Relaxed structures: Ia-3 Sc2O3(100) on P-1 Ca2V2O7(100)

1 cell of Sc2O3(100) on 2 of Ca2V2O7(100), with [010] along [01-1]; the film is strained by +3.4% and −3.6% in the plane and +0.4% along its normal. The learned potential PET-MAD placed the film on the substrate, for up to three pairs of terminations. DFT then relaxed up to 6 Å on each side of the interface, with the rest of the substrate held and the rest of the film rigid, and the same atoms of each slab alone.

The strained slab of Ia-3 Sc2O3(100) alone (96 O and 64 Sc atoms), relaxed in r2SCAN+rVV10:
160
Lattice="-6.4341 6.9786 0 -7.3964 -6.9786 0 0 0 35.84" pbc="T T F"
O -6.169 -4.377 7.082
O -12.67 -0.671 7.082
Sc -6.303 -2.906 8.231
Sc -12.637 0.965 8.181
Sc -5.141 4.836 8.23
Sc -5.722 0.964 8.608
O -5.48 -1.091 8.935
O -5.964 3.021 8.936
O -8.134 -5.871 9.226
O -10.876 -2.527 9.238
O -7.965 -2.522 9.239
O -10.707 0.822 9.226
O -7.287 0.838 9.729
O -4.158 1.091 9.728
O -5.977 -4.164 9.757
O -12.864 -0.886 9.757
Sc -7.901 -4.252 10.408
Sc -10.94 -0.797 10.407
Sc -7.437 -1.072 10.504
Sc -4.008 3.002 10.502
Sc -4.278 -0.731 10.623
Sc -0.73 -0.331 10.581
Sc -10.715 2.26 10.581
Sc -7.166 2.661 10.623
O -4.285 -2.654 11.422
O -7.159 4.583 11.422
O -9.701 -4.349 11.488
O -9.14 -0.7 11.488
O -2.552 -0.502 11.749
O -8.892 2.432 11.749
O -5.819 -0.471 11.845
O -5.625 2.401 11.844
O -7.606 -5.922 11.897
O -7.466 -2.699 11.928
O -11.375 -2.349 11.928
O -11.235 0.874 11.897
Sc -9.42 -2.524 12.644
Sc -8.939 4.454 12.56
Sc -5.728 -2.31 12.974
Sc -9.425 0.707 12.985
Sc -2.019 1.223 12.985
Sc -5.715 4.24 12.972
Sc -12.637 0.965 13.38
Sc -5.722 0.965 13.365
O -6.251 -3.999 14.058
O -9.488 -3.947 14.142
O -3.913 -2.495 14.142
O -9.353 -1.1 14.141
O -12.588 -1.049 14.057
O -3.742 0.769 14.069
O -7.702 1.16 14.07
O -7.531 4.423 14.142
O -8.007 -6.149 14.522
O -5.987 -0.842 14.512
O -10.833 1.101 14.521
O -5.456 2.772 14.511
Sc -7.81 -4.269 15.45
Sc -4.584 -4.016 15.445
Sc -11.028 -0.781 15.449
Sc -4.113 -0.779 15.449
Sc -6.857 5.947 15.444
Sc -7.802 -0.526 15.454
Sc -3.64 2.458 15.455
Sc -7.329 2.711 15.45
O -11.224 -2.66 16.378
O -7.616 -2.387 16.377
O -2.239 -0.718 16.388
O -9.203 2.646 16.388
O -6.136 -4.59 16.758
O -9.37 -4.539 16.842
O -4.485 -2.33 16.829
O -12.705 -0.458 16.758
O -9.471 -0.509 16.842
O -4.312 0.936 16.757
O -7.13 0.994 16.758
O -6.959 4.261 16.83
Sc -9.42 -2.524 17.559
Sc -8.938 4.455 17.568
Sc -6.215 -2.767 17.919
Sc -2.516 0.721 17.919
Sc -8.926 1.21 17.919
Sc -5.23 4.7 17.92
Sc -12.636 0.966 18.271
Sc -5.72 0.966 18.278
O -8.183 -5.819 19.01
O -5.673 -1.049 18.996
O -10.657 0.769 19.009
O -5.77 2.98 18.997
O -8.012 -2.555 19.082
O -10.828 -2.495 19.082
O -2.438 -1.1 19.08
O -9.006 3.031 19.081
O -5.937 -4.207 19.45
O -12.902 -0.842 19.451
O -7.526 0.829 19.462
O -3.917 1.101 19.461
Sc -7.81 -4.268 20.39
Sc -7.338 -1.032 20.383
Sc -11.028 -0.779 20.389
Sc -4.113 -0.781 20.389
Sc -0.887 -0.526 20.394
Sc -10.556 2.458 20.394
Sc -7.329 2.709 20.389
Sc -4.103 2.962 20.385
O -9.684 -4.332 21.328
O -4.309 -2.66 21.318
O -9.154 -0.718 21.327
O -7.135 4.592 21.317
O -7.611 -5.984 21.697
O -5.79 -0.458 21.698
O -11.227 0.936 21.696
O -5.655 2.389 21.697
O -7.44 -2.718 21.77
O -11.4 -2.33 21.768
O -2.556 -0.509 21.781
O -8.889 2.44 21.781
Sc -9.42 -2.523 22.474
Sc -8.94 4.455 22.455
Sc -5.717 -2.265 22.848
Sc -5.729 4.198 22.847
Sc -9.41 0.753 22.859
Sc -2.034 1.178 22.86
Sc -5.722 0.966 23.188
Sc -12.638 0.965 23.27
O -3.912 -2.433 23.937
O -3.775 0.789 23.912
O -7.67 1.139 23.913
O -7.532 4.361 23.936
O -9.526 -3.964 23.999
O -9.317 -1.084 23.997
O -6.253 -3.992 24.092
O -12.59 -1.056 24.089
O -6.005 -0.865 24.347
O -5.442 2.794 24.347
O -7.983 -6.143 24.415
O -10.859 1.095 24.413
Sc -7.972 -4.224 25.205
Sc -10.871 -0.823 25.205
Sc -4.426 -3.819 25.255
Sc -7.701 -0.487 25.333
Sc -3.746 2.415 25.333
Sc -7.019 5.748 25.253
Sc -4.211 -0.764 25.427
Sc -7.235 2.691 25.427
O -11.002 -2.649 26.107
O -7.848 -2.399 26.109
O -2.285 -0.686 26.08
O -9.164 2.61 26.083
O -4.436 -2.38 26.61
O -7.178 0.955 26.604
O -4.268 0.973 26.604
O -7.013 4.309 26.607
O -9.175 -4.577 26.916
O -9.676 -0.471 26.915
Sc -9.427 -2.525 27.207
Sc -2.595 0.578 27.593
Sc -8.848 1.348 27.598
Sc -8.939 4.455 27.648
O -2.458 -0.884 28.751
O -8.981 2.815 28.752
